Relaxed crystal structures

RbVO2 (P212121), relaxed in r2SCAN+U:
{"group": "P2_12_12_1", "cell": {"a": 5.93, "b": 5.931, "c": 7.736}, "sites": [["Rb", "4a", 0.0125, 0.244, 0.1248], ["V", "4a", 0.0001, 0.24, 0.6248], ["O", "4a", 0.1146, 0.4828, 0.759], ["O", "4a", 0.2417, 0.1356, 0.4872]]}

FeVO4 (C2221), relaxed in r2SCAN+U:
{"group": "C222_1", "cell": {"a": 7.983, "b": 7.98, "c": 7.855}, "sites": [["Fe", "4b", 0, 0.2091, 0.25], ["V", "4a", 0.2916, 0, 0], ["O", "8c", 0.1687, 0.0747, 0.1603], ["O", "8c", 0.4148, 0.1576, 0.9231]]}

FeVO4 (Imma), relaxed in r2SCAN+U:
{"group": "Imma", "cell": {"a": 6.099, "b": 6.064, "c": 6.79}, "sites": [["Fe", "4a", 0, 0, 0], ["V", "4e", 0, 0.25, 0.4516], ["O", "8h", 0, 0.0292, 0.3019], ["O", "8i", 0.2107, 0.25, 0.9778]]}

VCO3 (R-3c), relaxed in r2SCAN:
{"group": "R-3c", "cell": {"a": 4.722, "c": 15.054}, "sites": [["V", "6b", 0, 0, 0], ["C", "6a", 0, 0, 0.25], ["O", "18e", 0.2725, 0, 0.25]]}
